Relaxed point defects in CuBTe2 (I-42d)

Each is one defect in a periodic cell, named by the atoms that it adds and removes. Nearby atoms may have rearranged, and its site needn't be the most stable one. Unless it was free, the lattice is the bulk crystal's, which may come from another functional.

One interstitial H atom (B12Cu12HTe24, charge +1), loosely relaxed in r2SCAN:
49
Lattice="2.8381 -8.5142 -5.3742 2.8381 8.5142 -5.3742 8.5142 -2.8381 5.3742" pbc="T T T"
Cu 5.686 -2.844 -8.062
B 8.58 -0.078 -8.029
Cu 5.572 2.949 -7.984
Te 4.275 -4.457 -6.715
Te 7.113 -1.256 -6.703
Te 4.273 1.2 -6.721
B 5.738 -5.651 -5.432
Cu 8.552 -2.852 -5.356
Cu 14.153 -2.852 -5.367
Cu 2.881 -2.817 -5.381
B 5.706 0 -5.389
Cu 2.878 2.832 -5.371
B 5.666 5.687 -5.365
Te 4.583 -7.215 -4.113
Te 6.911 -4.255 -4.021
Te 12.572 -4.272 -4.016
Te 4.481 -1.412 -4.04
Te 10.149 -1.416 -4.028
Te 6.918 1.433 -4.042
Te 4.468 4.257 -4.026
H 4.233 -6.083 -2.783
Cu 8.526 -5.687 -2.691
B 5.703 -2.82 -2.707
B 11.354 -2.849 -2.7
Cu 2.847 -0.002 -2.706
Cu 8.528 0.01 -2.707
B 5.706 2.842 -2.703
Te 9.939 -4.07 -1.351
Te 7.13 -1.609 -1.352
Te 4.29 1.597 -1.367
Te 9.945 -9.731 -1.338
Te 7.112 -7.294 -1.34
Te 4.294 -4.025 -1.311
Te 1.435 -1.6 -1.338
Te 9.956 1.598 -1.342
Te 7.123 4.06 -1.341
B 8.523 -8.515 -0.006
Cu 5.709 -5.674 0.009
B 8.536 -2.837 -0.016
Cu 5.719 0 -0.001
B 8.532 2.824 -0.023
Te 9.733 -7.043 1.317
Te 7.306 -4.242 1.342
Te 4.112 -1.436 1.341
Te 9.752 -1.409 1.34
Te 7.315 1.421 1.341
B 8.51 -5.662 2.688
Cu 5.705 -2.846 2.698
B 8.533 -0.003 2.673

One interstitial H atom (B12Cu12HTe24, charge -1), loosely relaxed in r2SCAN:
49
Lattice="2.8381 -8.5142 -5.3742 2.8381 8.5142 -5.3742 8.5142 -2.8381 5.3742" pbc="T T T"
Cu 5.651 -0.031 -10.697
Cu 5.667 -2.794 -8.008
Cu 5.67 2.75 -8.017
Te 4.219 -4.423 -6.735
Te 7.002 -1.156 -6.654
Te 4.216 1.19 -6.66
B 5.582 -5.659 -5.406
Cu 8.387 -2.836 -5.372
B 11.347 -0.031 -5.365
B 5.645 5.632 -5.372
Cu 2.802 -2.886 -5.307
B 5.565 -0.116 -5.314
Cu 8.456 2.794 -5.315
H 7.141 -7.335 -3.958
Te 4.473 -7.12 -4.047
Te 6.836 -4.291 -4.001
Te 12.53 -4.256 -3.986
Te 10.093 -1.451 -4.047
Te 6.81 1.383 -3.998
Te 4.404 4.26 -3.999
Te 4.359 -1.464 -3.925
B 6.403 -7.999 -3.31
B 5.636 -2.889 -2.665
B 11.314 -2.83 -2.659
Cu 8.508 0.009 -2.71
B 5.632 2.828 -2.683
B 11.337 2.793 -2.653
Cu 8.524 -5.65 -2.62
Cu 2.769 0.004 -2.622
Cu 8.514 5.603 -2.646
Te 7.139 -1.679 -1.392
Te 9.914 -9.779 -1.319
Te 7.125 -7.27 -1.257
Te 4.223 -4.122 -1.311
Te 9.946 -4.089 -1.296
Te 1.384 -1.644 -1.295
Te 4.212 1.621 -1.336
Te 9.884 1.598 -1.314
Te 7.039 4.06 -1.304
Cu 5.755 -0.039 -0.114
B 8.502 -2.879 0.005
Cu 11.31 -0.015 0.029
B 8.467 2.845 0.018
Te 4.16 -1.514 1.266
Te 9.721 -7.157 1.411
Te 7.284 -4.312 1.364
Te 9.689 -1.428 1.377
Te 7.255 1.403 1.356
B 8.473 -0.012 2.707

One interstitial H atom (B12Cu12HTe24, atomic moments summing to 0.7 μB), loosely relaxed in r2SCAN:
49
Lattice="2.8381 -8.5142 -5.3742 2.8381 8.5142 -5.3742 8.5142 -2.8381 5.3742" pbc="T T T"
Cu 5.66 -2.792 -8.005
Cu 5.672 2.749 -8.009
Te 4.209 -4.412 -6.731
Te 4.21 1.199 -6.66
Te 6.997 -1.221 -6.588
B 5.582 -5.646 -5.42
B 11.341 -0.027 -5.363
B 5.638 5.634 -5.385
Cu 8.442 -2.861 -5.338
Cu 14.17 -2.855 -5.338
B 5.565 -0.076 -5.306
Cu 8.458 2.792 -5.318
Te 4.479 -7.114 -4.053
H 7.154 -7.346 -3.966
Te 6.83 -4.286 -4.013
Te 12.541 -4.26 -3.999
Te 10.104 -1.437 -4.017
Te 6.819 1.386 -3.991
Te 4.396 4.262 -4.003
Te 4.355 -1.457 -3.937
B 6.405 -8.006 -3.325
B 5.637 -2.865 -2.669
B 11.323 -2.838 -2.661
Cu 8.499 0.006 -2.696
B 5.633 2.837 -2.686
B 11.342 2.79 -2.663
Cu 8.496 -5.638 -2.631
Cu 2.757 0 -2.625
Cu 8.514 5.601 -2.643
Te 7.134 -1.676 -1.376
Te 9.921 -9.764 -1.333
Te 7.11 -7.286 -1.265
Te 4.235 -4.12 -1.322
Te 9.939 -4.08 -1.302
Te 1.379 -1.65 -1.301
Te 4.214 1.615 -1.349
Te 9.896 1.597 -1.319
Te 7.05 4.045 -1.303
Cu 5.739 -0.039 -0.103
B 8.494 -2.877 0.016
Cu 11.307 -0.014 0.03
B 8.473 2.833 0.021
Cu 11.306 -5.715 0.064
Te 4.147 -1.537 1.274
Te 9.733 -7.164 1.403
Te 7.277 -4.316 1.368
Te 9.692 -1.433 1.371
Te 7.248 1.407 1.362
B 8.479 -0.006 2.692
